Relaxed structures from a DFT study of Se on Rh's site at the coherent twin boundary on (111) in Rh (Fm-3m)

They can include metastable forms and reference structures, such as a clean host or a free molecule. Learned potentials proposed many of the starting structures, and made any amorphous part.

A guest at one site (Rh191Se), relaxed in r2SCAN:
192
Lattice="8.0634 -4.6554 0 0 9.3109 0 0 0 35.1183" pbc="T T T"
Rh 5.376 -3.104 2.185
Rh 1.343 -0.775 2.186
Rh 4.032 -0.775 2.186
Rh 6.721 -0.777 2.191
Rh 0.001 1.551 2.186
Rh 2.688 1.552 2.19
Rh 5.375 1.551 2.186
Rh 1.345 3.879 2.186
Rh 4.031 3.879 2.186
Rh 6.718 3.879 2.191
Rh 0 6.207 2.185
Rh 2.688 6.209 2.191
Rh 6.722 -3.877 4.384
Rh 5.372 -1.551 4.384
Rh 8.056 -1.548 4.372
Rh 1.344 0.776 4.383
Rh 4.031 0.776 4.383
Rh 6.717 0.779 4.384
Rh 2.688 3.103 4.383
Rh 5.383 3.108 4.372
Rh 1.342 5.428 4.384
Rh 4.033 5.428 4.384
Rh 0.004 7.759 4.384
Rh 2.688 7.75 4.372
Rh 6.716 -2.325 6.569
Rh 0.002 0.001 6.573
Rh 2.688 -0.015 6.56
Rh 5.374 0.001 6.573
Rh 8.059 0.002 6.569
Rh 1.331 2.335 6.56
Rh 4.045 2.335 6.56
Rh 6.723 2.331 6.569
Rh 2.688 4.653 6.573
Rh 5.38 4.657 6.569
Rh 1.345 6.978 6.569
Rh 4.031 6.978 6.569
Rh 5.376 -3.104 8.777
Rh 8.042 -3.111 8.777
Rh 4.049 -0.791 8.777
Rh 6.726 -0.78 8.777
Rh 5.397 1.544 8.777
Se 2.688 1.552 8.777
Rh 1.34 3.902 8.777
Rh 4.036 3.902 8.777
Rh 6.713 3.876 8.777
Rh 0 6.207 8.777
Rh 2.688 6.215 8.777
Rh 1.326 8.52 8.777
Rh 6.716 -2.325 10.985
Rh 0.002 0.001 10.982
Rh 2.688 -0.015 10.995
Rh 5.374 0.001 10.982
Rh 8.059 0.002 10.985
Rh 1.331 2.335 10.995
Rh 4.045 2.335 10.995
Rh 6.723 2.331 10.985
Rh 2.688 4.653 10.982
Rh 5.38 4.657 10.985
Rh 1.345 6.978 10.985
Rh 4.031 6.978 10.985
Rh 6.722 -3.877 13.171
Rh 5.372 -1.551 13.171
Rh 8.056 -1.548 13.183
Rh 1.344 0.776 13.172
Rh 4.031 0.776 13.172
Rh 6.717 0.779 13.171
Rh 2.688 3.103 13.172
Rh 5.383 3.108 13.183
Rh 1.342 5.428 13.171
Rh 4.033 5.428 13.171
Rh 0.004 7.759 13.171
Rh 2.688 7.75 13.183
Rh 5.376 -3.104 15.369
Rh 1.343 -0.775 15.369
Rh 4.032 -0.775 15.369
Rh 6.721 -0.777 15.363
Rh 0.001 1.551 15.369
Rh 2.688 1.552 15.364
Rh 5.375 1.551 15.369
Rh 1.345 3.879 15.369
Rh 4.031 3.879 15.369
Rh 6.718 3.879 15.363
Rh 0 6.207 15.369
Rh 2.688 6.209 15.363
Rh 4.031 -2.328 17.563
Rh 6.719 -2.327 17.563
Rh 2.688 0 17.561
Rh 5.377 -0.001 17.559
Rh 1.344 2.328 17.561
Rh 4.032 2.328 17.561
Rh 6.72 2.328 17.563
Rh -0.001 4.655 17.563
Rh 2.688 4.657 17.559
Rh 5.376 4.655 17.563
Rh 8.062 4.655 17.559
Rh 1.344 6.983 17.563
Rh 6.72 -3.879 19.755
Rh 2.688 -1.552 19.757
Rh 5.375 -1.552 19.755
Rh 1.345 0.776 19.756
Rh 4.031 0.776 19.756
Rh 6.719 0.776 19.755
Rh 0 3.104 19.757
Rh 2.688 3.103 19.756
Rh 5.376 3.104 19.757
Rh 1.344 5.431 19.755
Rh 4.032 5.431 19.755
Rh 0 7.759 19.755
Rh 5.376 -3.104 21.952
Rh 1.344 -0.776 21.951
Rh 4.032 -0.776 21.951
Rh 6.719 -0.776 21.95
Rh 0 1.552 21.951
Rh 2.688 1.552 21.951
Rh 5.376 1.552 21.951
Rh 1.344 3.88 21.951
Rh 4.032 3.88 21.951
Rh 6.72 3.88 21.95
Rh 0 6.207 21.952
Rh 2.688 6.207 21.95
Rh 4.032 -2.328 24.137
Rh 6.72 -2.328 24.137
Rh -0.001 0 24.138
Rh 2.688 0 24.137
Rh 5.376 0 24.138
Rh 1.344 2.328 24.137
Rh 4.031 2.328 24.137
Rh 6.719 2.328 24.137
Rh 0 4.655 24.137
Rh 2.688 4.656 24.138
Rh 5.376 4.655 24.137
Rh 1.344 6.983 24.137
Rh 6.719 -3.879 26.336
Rh 2.688 -1.552 26.336
Rh 5.375 -1.552 26.336
Rh 1.344 0.776 26.336
Rh 4.031 0.776 26.336
Rh 6.72 0.776 26.336
Rh 0 3.103 26.336
Rh 2.688 3.103 26.336
Rh 5.375 3.103 26.336
Rh 1.344 5.431 26.336
Rh 4.032 5.431 26.336
Rh 0 7.759 26.336
Rh 4.032 -2.328 28.535
Rh 6.72 -2.328 28.535
Rh -0.001 0 28.535
Rh 2.688 0 28.536
Rh 5.376 0 28.535
Rh 1.344 2.328 28.536
Rh 4.031 2.328 28.536
Rh 6.719 2.328 28.535
Rh 0 4.655 28.535
Rh 2.688 4.656 28.535
Rh 5.376 4.655 28.535
Rh 1.344 6.983 28.535
Rh 5.376 -3.104 30.721
Rh 1.344 -0.776 30.722
Rh 4.032 -0.776 30.722
Rh 6.719 -0.776 30.723
Rh 0 1.552 30.722
Rh 2.688 1.552 30.722
Rh 5.376 1.552 30.722
Rh 1.344 3.88 30.722
Rh 4.032 3.88 30.722
Rh 6.72 3.88 30.723
Rh 0 6.207 30.721
Rh 2.688 6.207 30.723
Rh 6.72 -3.879 32.918
Rh 2.688 -1.552 32.916
Rh 5.375 -1.552 32.918
Rh 1.345 0.776 32.917
Rh 4.031 0.776 32.917
Rh 6.719 0.776 32.918
Rh 0 3.104 32.916
Rh 2.688 3.103 32.917
Rh 5.376 3.104 32.916
Rh 1.344 5.431 32.918
Rh 4.032 5.431 32.918
Rh 0 7.759 32.918
Rh 4.031 -2.328 35.11
Rh 6.719 -2.327 35.11
Rh 2.688 0 35.112
Rh 5.377 -0.001 35.114
Rh 1.344 2.328 35.112
Rh 4.032 2.328 35.112
Rh 6.72 2.328 35.11
Rh -0.001 4.655 35.11
Rh 2.688 4.657 35.114
Rh 5.376 4.655 35.11
Rh 8.062 4.655 35.114
Rh 1.344 6.983 35.11

A guest at one site (Rh191Se), relaxed in r2SCAN:
192
Lattice="8.0634 -4.6554 0 0 9.3109 0 0 0 35.1183" pbc="T T T"
Rh 5.368 -3.099 2.176
Rh 1.343 -0.775 2.182
Rh 4.029 -0.773 2.189
Rh 6.718 -0.779 2.189
Rh 0 1.551 2.182
Rh 2.696 1.556 2.176
Rh 5.379 1.553 2.189
Rh 1.345 3.876 2.189
Rh 4.034 3.882 2.189
Rh 6.72 3.88 2.182
Rh 0 6.198 2.176
Rh 2.684 6.208 2.189
Rh 6.703 -3.87 4.363
Rh 2.686 -1.551 4.389
Rh 5.37 -1.549 4.384
Rh 1.361 0.786 4.363
Rh 4.037 0.779 4.384
Rh 6.72 0.77 4.384
Rh 0 3.102 4.389
Rh 2.693 3.106 4.384
Rh 5.377 3.104 4.389
Rh 1.344 5.425 4.384
Rh 4.027 5.435 4.384
Rh 0 7.74 4.363
Se 0 0 6.505
Rh 4.034 -2.329 6.579
Rh 6.712 -2.312 6.58
Rh 2.705 -0.002 6.58
Rh 5.376 0 6.578
Rh 1.351 2.344 6.58
Rh 4.03 2.326 6.579
Rh 6.709 2.313 6.58
Rh 0 4.658 6.579
Rh 2.688 4.655 6.578
Rh 5.358 4.654 6.58
Rh 1.354 6.969 6.58
Rh 5.382 -3.107 8.782
Rh 1.355 -0.782 8.801
Rh 4.034 -0.778 8.785
Rh 6.72 -0.773 8.785
Rh 2.681 1.548 8.782
Rh 0 1.564 8.801
Rh 5.373 1.551 8.785
Rh 1.343 3.882 8.785
Rh 4.03 3.877 8.785
Rh 6.709 3.873 8.801
Rh 0 6.215 8.782
Rh 2.691 6.206 8.785
Rh 4.03 -2.327 10.987
Rh 6.717 -2.328 10.989
Rh 0 0 10.982
Rh 2.689 0.002 10.989
Rh 5.376 0 10.983
Rh 1.346 2.328 10.989
Rh 4.033 2.329 10.987
Rh 6.721 2.326 10.989
Rh 0 4.654 10.987
Rh 2.688 4.655 10.983
Rh 5.374 4.658 10.989
Rh 1.343 6.981 10.989
Rh 6.72 -3.88 13.172
Rh 2.689 -1.553 13.174
Rh 5.377 -1.552 13.169
Rh 1.344 0.776 13.172
Rh 4.031 0.774 13.169
Rh 6.719 0.777 13.169
Rh 0 3.105 13.174
Rh 2.686 3.104 13.169
Rh 5.374 3.103 13.174
Rh 1.345 5.433 13.169
Rh 4.032 5.43 13.169
Rh 0 7.759 13.172
Rh 5.375 -3.103 15.367
Rh 1.344 -0.776 15.367
Rh 4.032 -0.776 15.367
Rh 6.719 -0.776 15.367
Rh 0 1.552 15.367
Rh 2.688 1.552 15.367
Rh 5.376 1.552 15.367
Rh 1.344 3.88 15.367
Rh 4.031 3.88 15.367
Rh 6.719 3.879 15.367
Rh 0 6.207 15.367
Rh 2.688 6.207 15.367
Rh 4.032 -2.328 17.561
Rh 6.72 -2.328 17.562
Rh 0 0 17.561
Rh 2.688 0 17.562
Rh 5.376 0 17.559
Rh 1.344 2.327 17.562
Rh 4.032 2.328 17.561
Rh 6.72 2.328 17.562
Rh 0 4.656 17.561
Rh 2.688 4.655 17.559
Rh 5.376 4.656 17.562
Rh 1.344 6.983 17.562
Rh 6.719 -3.879 19.755
Rh 2.688 -1.552 19.755
Rh 5.376 -1.552 19.755
Rh 1.344 0.776 19.755
Rh 4.032 0.776 19.755
Rh 6.719 0.776 19.755
Rh 0 3.103 19.755
Rh 2.688 3.104 19.755
Rh 5.376 3.104 19.755
Rh 1.344 5.431 19.755
Rh 4.032 5.431 19.755
Rh 0 7.759 19.755
Rh 5.376 -3.104 21.95
Rh 1.344 -0.776 21.951
Rh 4.032 -0.776 21.95
Rh 6.72 -0.776 21.95
Rh 0 1.552 21.951
Rh 2.688 1.552 21.95
Rh 5.376 1.552 21.95
Rh 1.344 3.88 21.95
Rh 4.032 3.879 21.95
Rh 6.72 3.88 21.951
Rh 0 6.207 21.95
Rh 2.688 6.207 21.95
Rh 4.032 -2.328 24.136
Rh 6.719 -2.328 24.136
Rh 0 0 24.136
Rh 2.688 0 24.136
Rh 5.376 0 24.137
Rh 1.344 2.328 24.136
Rh 4.032 2.328 24.136
Rh 6.72 2.328 24.136
Rh 0 4.655 24.136
Rh 2.688 4.655 24.137
Rh 5.375 4.656 24.136
Rh 1.344 6.983 24.136
Rh 6.72 -3.88 26.335
Rh 2.688 -1.552 26.335
Rh 5.376 -1.552 26.335
Rh 1.344 0.776 26.335
Rh 4.031 0.776 26.335
Rh 6.72 0.776 26.335
Rh 0 3.104 26.335
Rh 2.688 3.103 26.335
Rh 5.375 3.104 26.335
Rh 1.344 5.432 26.335
Rh 4.032 5.431 26.335
Rh 0 7.759 26.335
Rh 4.031 -2.327 28.535
Rh 6.719 -2.327 28.534
Rh 0 0 28.534
Rh 2.688 0 28.534
Rh 5.376 0 28.534
Rh 1.344 2.328 28.534
Rh 4.032 2.328 28.535
Rh 6.719 2.327 28.534
Rh 0 4.655 28.535
Rh 2.688 4.655 28.534
Rh 5.375 4.656 28.534
Rh 1.344 6.983 28.534
Rh 5.376 -3.104 30.72
Rh 1.343 -0.776 30.72
Rh 4.031 -0.776 30.721
Rh 6.72 -0.776 30.721
Rh 0 1.551 30.72
Rh 2.687 1.552 30.72
Rh 5.376 1.552 30.721
Rh 1.344 3.879 30.721
Rh 4.032 3.88 30.721
Rh 6.72 3.88 30.72
Rh 0 6.208 30.72
Rh 2.687 6.208 30.721
Rh 6.72 -3.88 32.915
Rh 2.689 -1.553 32.919
Rh 5.375 -1.552 32.915
Rh 1.344 0.776 32.915
Rh 4.032 0.777 32.915
Rh 6.72 0.775 32.915
Rh 0 3.105 32.919
Rh 2.689 3.104 32.915
Rh 5.374 3.103 32.919
Rh 1.344 5.43 32.915
Rh 4.031 5.432 32.915
Rh 0 7.759 32.915
Rh 4.033 -2.328 35.114
Rh 6.72 -2.327 35.108
Rh 0 0 35.109
Rh 2.688 -0.001 35.108
Rh 5.376 0 35.11
Rh 1.343 2.328 35.108
Rh 4.031 2.327 35.114
Rh 6.719 2.328 35.108
Rh 0 4.657 35.114
Rh 2.688 4.655 35.11
Rh 5.375 4.655 35.108
Rh 1.345 6.983 35.108

A guest at one site (Rh191Se), relaxed in r2SCAN:
192
Lattice="8.0634 -4.6554 0 0 9.3109 0 0 0 35.1183" pbc="T T T"
Rh 5.371 -3.1 2.188
Rh 8.052 -3.097 2.163
Rh 4.026 -0.773 2.189
Rh 6.714 -0.774 2.188
Rh 2.699 1.558 2.163
Rh 5.38 1.555 2.188
Rh 1.344 3.873 2.189
Rh 4.037 3.882 2.188
Rh 6.725 3.883 2.189
Rh 0.001 6.202 2.188
Rh 2.687 6.202 2.188
Rh 1.344 8.522 2.163
Rh 5.375 -1.551 4.389
Rh 8.054 -1.537 4.385
Rh 4.049 0.777 4.385
Rh 6.72 0.776 4.389
Rh 2.698 3.118 4.385
Rh 5.377 3.104 4.389
Rh 8.056 3.088 4.385
Rh 1.344 5.43 4.389
Rh 4.032 5.431 4.389
Rh 6.702 5.432 4.385
Rh 2.696 7.743 4.385
Se 1.344 0.776 4.458
Rh 4.037 -2.33 6.581
Rh 6.722 -2.329 6.577
Rh 2.701 -0.007 6.603
Rh 5.38 -0.004 6.581
Rh 1.344 2.342 6.603
Rh 4.029 2.326 6.577
Rh 6.714 2.326 6.581
Rh 8.051 4.648 6.603
Rh 0.001 4.661 6.581
Rh 2.687 4.661 6.581
Rh 5.371 4.652 6.581
Rh 1.344 6.986 6.577
Rh 1.344 -0.776 8.789
Rh 4.037 -0.779 8.796
Rh 6.723 -0.776 8.781
Rh 5.374 1.549 8.781
Rh 0 1.552 8.789
Rh 2.688 1.552 8.789
Rh 8.062 1.555 8.781
Rh 1.344 3.885 8.796
Rh 4.028 3.879 8.781
Rh 6.715 3.877 8.796
Rh 2.69 6.21 8.781
Rh 5.377 6.204 8.781
Rh 4.033 -2.328 10.984
Rh 6.72 -2.328 10.984
Rh -0.001 0 10.985
Rh 2.688 0 10.985
Rh 5.377 -0.001 10.984
Rh 1.344 2.328 10.985
Rh 4.032 2.328 10.984
Rh 6.718 2.327 10.984
Rh 0.001 4.657 10.984
Rh 2.687 4.657 10.984
Rh 5.375 4.654 10.984
Rh 1.344 6.983 10.984
Rh 6.719 -3.879 13.171
Rh 2.688 -1.552 13.171
Rh 5.375 -1.552 13.171
Rh 1.344 0.776 13.17
Rh 4.032 0.776 13.171
Rh 6.72 0.776 13.167
Rh 0 3.104 13.171
Rh 2.688 3.104 13.171
Rh 5.376 3.104 13.171
Rh 1.344 5.431 13.171
Rh 4.032 5.431 13.167
Rh 0 7.759 13.171
Rh 5.376 -3.104 15.365
Rh 1.344 -0.776 15.366
Rh 4.032 -0.776 15.365
Rh 6.72 -0.776 15.365
Rh 0 1.552 15.366
Rh 2.688 1.552 15.366
Rh 5.375 1.552 15.365
Rh 1.344 3.88 15.365
Rh 4.032 3.879 15.365
Rh 6.719 3.879 15.365
Rh 0 6.208 15.365
Rh 2.688 6.208 15.365
Rh 4.032 -2.328 17.559
Rh 6.72 -2.328 17.559
Rh 0 0 17.56
Rh 2.688 0 17.56
Rh 5.376 0 17.559
Rh 1.344 2.328 17.56
Rh 4.032 2.328 17.559
Rh 6.719 2.328 17.559
Rh 0 4.656 17.559
Rh 2.688 4.656 17.559
Rh 5.376 4.655 17.559
Rh 1.344 6.983 17.559
Rh 6.72 -3.88 19.753
Rh 2.688 -1.552 19.753
Rh 5.375 -1.552 19.754
Rh 1.344 0.776 19.754
Rh 4.032 0.776 19.753
Rh 6.72 0.776 19.753
Rh 0 3.104 19.753
Rh 2.688 3.104 19.753
Rh 5.376 3.104 19.754
Rh 1.344 5.431 19.754
Rh 4.032 5.431 19.753
Rh 0 7.759 19.753
Rh 5.376 -3.104 21.949
Rh 1.344 -0.776 21.949
Rh 4.032 -0.776 21.949
Rh 6.719 -0.776 21.949
Rh 0 1.552 21.949
Rh 2.688 1.552 21.949
Rh 5.376 1.552 21.949
Rh 1.344 3.88 21.949
Rh 4.032 3.879 21.949
Rh 6.719 3.879 21.949
Rh 0 6.207 21.949
Rh 2.688 6.207 21.949
Rh 4.032 -2.328 24.135
Rh 6.719 -2.328 24.134
Rh 0 0 24.135
Rh 2.688 0 24.135
Rh 5.376 0 24.135
Rh 1.344 2.327 24.135
Rh 4.032 2.328 24.134
Rh 6.72 2.328 24.135
Rh 0 4.655 24.135
Rh 2.688 4.655 24.135
Rh 5.376 4.655 24.135
Rh 1.344 6.983 24.134
Rh 6.719 -3.879 26.333
Rh 2.688 -1.552 26.333
Rh 5.375 -1.552 26.335
Rh 1.344 0.776 26.334
Rh 4.032 0.776 26.333
Rh 6.72 0.776 26.333
Rh 0 3.104 26.333
Rh 2.688 3.104 26.333
Rh 5.376 3.104 26.335
Rh 1.344 5.431 26.335
Rh 4.032 5.431 26.333
Rh 0 7.759 26.333
Rh 4.032 -2.327 28.533
Rh 6.72 -2.328 28.532
Rh 0.001 0 28.531
Rh 2.687 0 28.531
Rh 5.375 0 28.533
Rh 1.344 2.327 28.531
Rh 4.032 2.328 28.532
Rh 6.72 2.328 28.533
Rh 0 4.655 28.533
Rh 2.688 4.655 28.533
Rh 5.376 4.655 28.533
Rh 1.344 6.983 28.532
Rh 5.375 -3.103 30.718
Rh 1.344 -0.776 30.718
Rh 4.033 -0.777 30.721
Rh 6.719 -0.776 30.718
Rh 0 1.552 30.718
Rh 2.688 1.552 30.718
Rh 5.376 1.553 30.718
Rh 1.344 3.881 30.721
Rh 4.033 3.88 30.718
Rh 6.718 3.879 30.721
Rh 0 6.206 30.718
Rh 2.687 6.206 30.718
Rh 2.689 -1.552 32.911
Rh 5.378 -1.553 32.921
Rh 1.344 0.776 32.912
Rh 4.032 0.775 32.911
Rh 6.72 0.776 32.914
Rh 0.001 3.104 32.911
Rh 2.687 3.104 32.911
Rh 5.373 3.102 32.921
Rh 8.062 3.104 32.911
Rh 1.344 5.434 32.921
Rh 4.032 5.431 32.914
Rh 6.719 5.43 32.911
Rh 6.713 -2.324 35.1
Rh 0.001 0.001 35.103
Rh 2.687 0.001 35.103
Rh 5.373 0.003 35.112
Rh 8.062 -0.004 35.112
Rh 1.344 2.327 35.103
Rh 4.038 2.331 35.1
Rh 6.724 2.328 35.112
Rh 2.689 4.652 35.112
Rh 5.378 4.659 35.112
Rh 1.344 6.976 35.1
Rh 4.028 6.984 35.112

A guest at one site (Rh191Se), relaxed in r2SCAN:
192
Lattice="8.0634 -4.6554 0 0 9.3109 0 0 0 35.1183" pbc="T T T"
Rh 0.004 0.002 -0.003
Rh 5.372 0.002 -0.003
Rh 2.688 4.651 -0.003
Rh 5.376 -3.104 2.193
Rh 8.046 -3.105 2.195
Rh 4.041 -0.79 2.195
Rh 6.72 -0.776 2.194
Se 2.688 1.552 2.156
Rh 5.393 1.551 2.195
Rh 1.336 3.895 2.195
Rh 4.039 3.895 2.195
Rh 6.719 3.879 2.194
Rh 0 6.207 2.193
Rh 2.688 6.208 2.194
Rh 1.334 8.521 2.195
Rh 5.381 -1.554 4.395
Rh 2.688 -1.546 4.392
Rh 1.332 0.769 4.419
Rh 4.044 0.769 4.419
Rh 6.724 0.772 4.395
Rh 0.005 3.101 4.392
Rh 2.688 3.118 4.419
Rh 5.37 3.101 4.392
Rh 8.058 3.102 4.395
Rh 1.345 5.437 4.395
Rh 4.031 5.437 4.395
Rh 6.715 5.428 4.395
Rh 4.033 -2.324 6.581
Rh 6.722 -2.331 6.581
Rh 2.688 0.001 6.59
Rh 5.383 -0.004 6.592
Rh 1.345 2.327 6.59
Rh 4.031 2.327 6.59
Rh 6.717 2.325 6.581
Rh 0.004 4.655 6.581
Rh 2.688 4.664 6.592
Rh 5.372 4.655 6.581
Rh 8.056 4.651 6.592
Rh 1.342 6.987 6.581
Rh 5.376 -3.104 8.783
Rh 8.063 -3.103 8.787
Rh 4.032 -0.777 8.787
Rh 6.717 -0.774 8.777
Rh 2.688 1.552 8.785
Rh 5.377 1.552 8.787
Rh 1.343 3.88 8.787
Rh 4.033 3.88 8.787
Rh 6.722 3.881 8.777
Rh 0 6.207 8.783
Rh 2.688 6.204 8.777
Rh 1.344 8.534 8.787
Rh 6.719 -2.326 10.982
Rh 0 0 10.984
Rh 2.688 0 10.984
Rh 5.376 0 10.984
Rh 8.062 0 10.982
Rh 1.344 2.328 10.984
Rh 4.032 2.328 10.984
Rh 6.72 2.329 10.982
Rh 2.688 4.656 10.984
Rh 5.377 4.655 10.982
Rh 1.345 6.982 10.982
Rh 4.031 6.982 10.982
Rh 6.719 -3.88 13.169
Rh 2.688 -1.552 13.168
Rh 5.376 -1.552 13.169
Rh 1.344 0.776 13.169
Rh 4.032 0.776 13.169
Rh 6.72 0.776 13.169
Rh 0 3.104 13.168
Rh 2.688 3.104 13.169
Rh 5.376 3.104 13.168
Rh 1.344 5.432 13.169
Rh 4.032 5.432 13.169
Rh 0 7.759 13.169
Rh 5.376 -3.104 15.365
Rh 1.344 -0.776 15.364
Rh 4.032 -0.776 15.364
Rh 6.719 -0.776 15.363
Rh 0 1.552 15.364
Rh 2.688 1.552 15.364
Rh 5.376 1.552 15.364
Rh 1.344 3.879 15.364
Rh 4.032 3.879 15.364
Rh 6.72 3.88 15.363
Rh 0 6.207 15.365
Rh 2.688 6.207 15.363
Rh 4.032 -2.328 17.558
Rh 6.72 -2.328 17.558
Rh 0 0 17.558
Rh 2.688 0 17.558
Rh 5.376 0 17.558
Rh 1.344 2.328 17.558
Rh 4.032 2.328 17.558
Rh 6.719 2.328 17.558
Rh 0 4.655 17.558
Rh 2.688 4.656 17.558
Rh 5.376 4.655 17.558
Rh 1.344 6.983 17.558
Rh 6.72 -3.88 19.752
Rh 2.688 -1.552 19.753
Rh 5.376 -1.552 19.752
Rh 1.344 0.776 19.752
Rh 4.032 0.776 19.752
Rh 6.719 0.776 19.752
Rh 0 3.104 19.753
Rh 2.688 3.104 19.752
Rh 5.375 3.104 19.753
Rh 1.344 5.431 19.752
Rh 4.032 5.431 19.752
Rh 0 7.759 19.752
Rh 5.376 -3.104 21.948
Rh 1.344 -0.776 21.948
Rh 4.032 -0.776 21.948
Rh 6.719 -0.776 21.948
Rh 0 1.552 21.948
Rh 2.688 1.552 21.947
Rh 5.376 1.552 21.948
Rh 1.344 3.879 21.948
Rh 4.032 3.879 21.948
Rh 6.72 3.88 21.948
Rh 0 6.207 21.948
Rh 2.688 6.207 21.948
Rh 4.032 -2.327 24.134
Rh 6.72 -2.328 24.134
Rh 0 0 24.134
Rh 2.688 0 24.133
Rh 5.375 0 24.134
Rh 1.344 2.328 24.133
Rh 4.032 2.328 24.133
Rh 6.719 2.327 24.134
Rh 0 4.656 24.134
Rh 2.688 4.655 24.134
Rh 5.375 4.656 24.134
Rh 1.344 6.983 24.134
Rh 6.72 -3.879 26.333
Rh 2.688 -1.552 26.333
Rh 5.375 -1.552 26.333
Rh 1.344 0.776 26.332
Rh 4.031 0.776 26.332
Rh 6.719 0.776 26.333
Rh 0 3.104 26.333
Rh 2.688 3.103 26.332
Rh 5.375 3.104 26.333
Rh 1.344 5.431 26.333
Rh 4.032 5.431 26.333
Rh 0 7.759 26.333
Rh 6.719 -2.327 28.531
Rh 2.688 0 28.531
Rh 5.377 -0.001 28.534
Rh 8.062 0 28.531
Rh 1.344 2.328 28.531
Rh 4.032 2.328 28.531
Rh 6.72 2.329 28.531
Rh 2.688 4.658 28.534
Rh 5.377 4.656 28.531
Rh 8.062 4.654 28.534
Rh 1.344 6.982 28.531
Rh 4.031 6.982 28.531
Rh 5.376 -3.104 30.718
Rh 1.343 -0.776 30.716
Rh 4.033 -0.776 30.716
Rh 6.721 -0.777 30.723
Rh 0 1.551 30.716
Rh 2.688 1.552 30.716
Rh 5.376 1.551 30.716
Rh 1.344 3.88 30.716
Rh 4.031 3.88 30.716
Rh 6.718 3.879 30.723
Rh 0 6.207 30.718
Rh 2.688 6.209 30.723
Rh 6.722 -3.876 32.917
Rh 5.372 -1.551 32.917
Rh 8.056 -1.548 32.905
Rh 1.345 0.776 32.908
Rh 4.031 0.776 32.908
Rh 6.717 0.779 32.917
Rh 2.688 3.103 32.908
Rh 5.383 3.108 32.905
Rh 1.342 5.428 32.917
Rh 4.033 5.428 32.917
Rh 0.004 7.76 32.917
Rh 2.688 7.751 32.905
Rh 6.715 -2.324 35.111
Rh 2.688 -0.016 35.088
Rh 8.058 0.002 35.111
Rh 1.33 2.336 35.088
Rh 4.046 2.336 35.088
Rh 6.724 2.332 35.111
Rh 5.381 4.658 35.111
Rh 1.345 6.977 35.111
Rh 4.031 6.977 35.111
